Relaxed crystal structures

SrDy2O4 (Fd-3m), relaxed in r2SCAN:
{"group": "Fd-3m", "origin": 2, "cell": {"a": 9.774}, "sites": [["Sr", "8a", 0.125, 0.125, 0.125], ["Dy", "16d", 0.5, 0.5, 0.5], ["O", "32e", 0.2669, 0.2669, 0.2669]]}
